Relaxed structures: Fm-3m RbF(100) on Fm-3m ScN(100)

5 cells of RbF(100) on 8 of ScN(100), with [031] along [001]; the film is strained by +1.9% and +1.9% in the plane and −0.5% along its normal. The learned potential PET-MAD placed the film on the substrate, for up to three pairs of terminations. DFT then relaxed up to 6 Å on each side of the interface, with the rest of the substrate held and the rest of the film rigid, and the same atoms of each slab alone.

The interface (35 F, 80 N, 35 Rb and 80 Sc atoms), relaxed in r2SCAN+rVV10:
230
Lattice="6.3688 6.3688 0 -6.3688 6.3688 0 0 0 53.76" pbc="T T F"
N -3.184 3.183 6.954
N 0 3.183 6.954
Sc -1.592 4.775 6.982
Sc 1.592 4.775 6.982
N -3.184 6.367 6.954
N 0 6.367 6.954
N 3.185 6.367 6.954
Sc -4.777 7.96 6.982
Sc -1.592 7.96 6.982
Sc 1.592 7.96 6.982
Sc 4.777 7.96 6.982
N -3.184 9.552 6.954
N 0 9.552 6.954
Sc -1.592 11.144 6.982
Sc 1.592 11.144 6.982
N 0 12.736 6.954
N 1.591 1.591 9.139
N -1.594 4.775 9.139
N 1.591 4.775 9.139
N 4.775 4.775 9.139
N -1.594 7.96 9.139
N 1.591 7.96 9.139
N 4.775 7.96 9.139
N 1.591 11.144 9.139
Sc -3.182 3.185 9.155
Sc 0.003 3.185 9.155
Sc -6.366 6.369 9.155
Sc -3.182 6.369 9.155
Sc 0.003 6.369 9.155
Sc 3.187 6.369 9.155
Sc -3.182 9.553 9.155
Sc 0.003 9.553 9.155
N 0 0 11.374
Sc -1.592 1.592 11.374
Sc 1.592 1.592 11.374
N -3.184 3.184 11.374
N 0 3.184 11.374
N 3.184 3.184 11.374
Sc -4.777 4.777 11.374
Sc -1.592 4.777 11.374
Sc 1.592 4.777 11.374
Sc 4.777 4.777 11.374
N -3.184 6.369 11.374
N 0 6.369 11.374
N 3.184 6.369 11.374
Sc -1.592 7.961 11.374
Sc 1.592 7.961 11.374
N 0 9.553 11.374
Sc 0 0 13.626
N -1.592 1.592 13.626
N 1.592 1.592 13.626
Sc -3.184 3.184 13.626
Sc 0 3.184 13.626
Sc 3.184 3.184 13.626
N -4.777 4.777 13.626
N -1.592 4.777 13.626
N 1.592 4.777 13.626
N 4.777 4.777 13.626
Sc -3.184 6.369 13.626
Sc 0 6.369 13.626
Sc 3.184 6.369 13.626
N -1.592 7.961 13.626
N 1.592 7.961 13.626
Sc 0 9.553 13.626
N 0 0 15.877
Sc -1.592 1.592 15.877
Sc 1.592 1.592 15.877
N -3.184 3.184 15.877
N 0 3.184 15.877
N 3.184 3.184 15.877
Sc -4.777 4.777 15.877
Sc -1.592 4.777 15.877
Sc 1.592 4.777 15.877
Sc 4.777 4.777 15.877
N -3.184 6.369 15.877
N 0 6.369 15.877
N 3.184 6.369 15.877
Sc -1.592 7.961 15.877
Sc 1.592 7.961 15.877
N 0 9.553 15.877
Sc 0 0 18.129
N -1.592 1.592 18.129
N 1.592 1.592 18.129
Sc -3.184 3.184 18.129
Sc 0 3.184 18.129
Sc 3.184 3.184 18.129
N -4.777 4.777 18.129
N -1.592 4.777 18.129
N 1.592 4.777 18.129
N 4.777 4.777 18.129
Sc -3.184 6.369 18.129
Sc 0 6.369 18.129
Sc 3.184 6.369 18.129
N -1.592 7.961 18.129
N 1.592 7.961 18.129
Sc 0 9.553 18.129
N 0 0 20.381
Sc -1.592 1.592 20.381
Sc 1.592 1.592 20.381
N -3.184 3.184 20.381
N 0 3.184 20.381
N 3.184 3.184 20.381
Sc -4.777 4.777 20.381
Sc -1.592 4.777 20.381
Sc 1.592 4.777 20.381
Sc 4.777 4.777 20.381
N -3.184 6.369 20.381
N 0 6.369 20.381
N 3.184 6.369 20.381
Sc -1.592 7.961 20.381
Sc 1.592 7.961 20.381
N 0 9.553 20.381
Sc 0.007 3.192 22.605
N -1.597 4.78 22.617
N 1.592 4.779 22.613
Sc -3.179 6.379 22.618
Sc -0.004 6.378 22.628
Sc 3.177 6.361 22.615
N -4.772 7.964 22.618
N -1.593 7.963 22.62
N 1.587 7.958 22.622
N 4.776 7.958 22.612
Sc -0.007 9.544 22.623
Sc -3.173 9.554 22.629
Sc 3.174 9.553 22.615
N -1.588 11.143 22.62
N 1.592 11.143 22.622
Sc 0.003 12.728 22.616
N 0.001 3.189 24.839
Sc -1.585 4.809 24.843
N -6.358 6.364 24.85
Sc -4.741 7.988 24.848
Sc 4.775 7.95 24.806
N 3.176 9.545 24.847
N 3.196 3.195 24.877
Sc 1.594 4.784 24.869
N -3.186 6.381 24.876
N -0.014 6.372 24.878
N 3.182 6.365 24.86
Sc -1.574 7.984 24.936
Sc 1.542 7.95 24.888
N 0.002 9.542 24.896
Sc -1.587 11.099 24.889
Sc 1.574 11.123 24.858
Sc -0.016 3.173 26.938
Sc 0.015 0.018 26.964
N -1.577 1.586 27.006
Sc -3.158 3.165 26.953
N -1.631 4.741 27.038
N 1.571 4.781 27.047
Sc -3.215 6.381 26.999
Sc 3.199 6.377 26.967
N 1.572 1.618 27.061
N -4.757 4.782 27.077
N 4.803 4.821 27.09
N 1.626 7.945 27.113
N -1.614 7.954 27.147
Sc 3.168 3.249 27.233
Sc -0.039 6.296 27.228
Sc 0.042 9.543 27.26
F -0.254 5.94 29.446
F 3.149 3.68 29.459
F 0.263 9.498 29.547
Rb 0.573 2.88 30.04
Rb -3.484 4.333 30.025
Rb 5.434 5.57 30.064
Rb 1.92 7.211 30.064
Rb -2.006 7.849 30.131
F -4.681 6.699 30.373
F 4.337 8.328 30.418
Rb 3.05 4.263 32.839
Rb -0.76 5.552 32.84
F 0.548 3.093 32.897
F -3.323 4.318 32.883
F 1.75 6.834 32.867
F -1.979 8.122 32.931
Rb 0.515 9.413 32.864
F -0.825 11.857 32.902
Rb -4.62 6.854 32.961
Rb 4.37 8.126 32.982
Rb 0.508 3.021 35.675
Rb -3.313 4.295 35.675
F 3.055 4.295 35.675
F -0.766 5.569 35.675
F -4.587 6.843 35.675
Rb 1.782 6.843 35.675
Rb -2.04 8.116 35.675
F 4.329 8.116 35.675
F 0.508 9.39 35.675
Rb -0.766 11.938 35.675
F 0.508 3.021 38.454
F -3.313 4.295 38.454
Rb 3.055 4.295 38.454
Rb -0.766 5.569 38.454
Rb -4.587 6.843 38.454
F 1.782 6.843 38.454
F -2.04 8.116 38.454
Rb 4.329 8.116 38.454
Rb 0.508 9.39 38.454
F -0.766 11.938 38.454
Rb 0.508 3.021 41.233
Rb -3.313 4.295 41.233
F 3.055 4.295 41.233
F -0.766 5.569 41.233
F -4.587 6.843 41.233
Rb 1.782 6.843 41.233
Rb -2.04 8.116 41.233
F 4.329 8.116 41.233
F 0.508 9.39 41.233
Rb -0.766 11.938 41.233
F 0.505 3.024 44.04
F -3.316 4.297 44.04
Rb 3.065 4.304 44.01
Rb -0.756 5.577 44.01
F 1.779 6.845 44.04
Rb -4.577 6.851 44.01
F -2.042 8.119 44.04
Rb 4.339 8.125 44.01
Rb 0.518 9.399 44.01
F -0.768 11.94 44.04
F 3.055 4.293 46.745
F -0.767 5.567 46.745
F -4.588 6.841 46.745
F 4.328 8.114 46.745
F 0.507 9.388 46.745
Rb 0.507 3.022 46.794
Rb -3.314 4.295 46.794
Rb 1.781 6.843 46.794
Rb -2.04 8.117 46.794
Rb -0.767 11.938 46.794

The strained slab of Fm-3m RbF(100) alone (35 F and 35 Rb atoms), relaxed in r2SCAN+rVV10:
70
Lattice="6.3688 6.3688 0 -6.3688 6.3688 0 0 0 30.24" pbc="T T F"
Rb 0.519 3.03 6.778
Rb -3.302 4.304 6.778
F 3.067 4.304 6.828
F -0.755 5.578 6.828
F -4.576 6.851 6.828
Rb 1.793 6.852 6.778
Rb -2.029 8.125 6.778
F 4.34 8.125 6.828
F 0.519 9.399 6.828
Rb -0.755 11.947 6.778
F 0.519 3.031 9.538
F -3.303 4.305 9.538
F 1.792 6.853 9.538
F -2.029 8.126 9.538
F -0.755 11.948 9.538
Rb 3.067 4.304 9.568
Rb -0.754 5.578 9.568
Rb -4.575 6.852 9.568
Rb 4.341 8.125 9.568
Rb 0.52 9.399 9.568
Rb 0.52 3.03 12.342
Rb -3.301 4.303 12.342
F 3.068 4.303 12.342
F -0.753 5.577 12.342
F -4.575 6.851 12.342
Rb 1.794 6.851 12.342
Rb -2.027 8.125 12.342
F 4.342 8.125 12.342
F 0.52 9.398 12.342
Rb -0.753 11.946 12.342
F 0.52 3.03 15.122
F -3.301 4.303 15.122
Rb 3.068 4.303 15.122
Rb -0.753 5.577 15.122
Rb -4.575 6.851 15.122
F 1.794 6.851 15.122
F -2.027 8.125 15.122
Rb 4.342 8.125 15.122
Rb 0.52 9.398 15.122
F -0.753 11.946 15.122
Rb 0.52 3.03 17.901
Rb -3.301 4.303 17.901
F 3.068 4.303 17.901
F -0.753 5.577 17.901
F -4.575 6.851 17.901
Rb 1.794 6.851 17.901
Rb -2.027 8.125 17.901
F 4.342 8.125 17.901
F 0.52 9.398 17.901
Rb -0.753 11.946 17.901
F 0.518 3.032 20.708
F -3.303 4.306 20.708
Rb 3.078 4.312 20.678
Rb -0.743 5.586 20.678
Rb -4.565 6.86 20.678
F 1.792 6.853 20.708
F -2.03 8.127 20.708
Rb 4.352 8.133 20.678
Rb 0.53 9.407 20.678
F -0.756 11.948 20.708
F 3.067 4.301 23.413
F -0.754 5.575 23.413
F -4.575 6.849 23.413
F 4.341 8.123 23.413
F 0.52 9.396 23.413
Rb 0.52 3.03 23.462
Rb -3.301 4.304 23.462
Rb 1.794 6.851 23.462
Rb -2.028 8.125 23.462
Rb -0.754 11.946 23.462
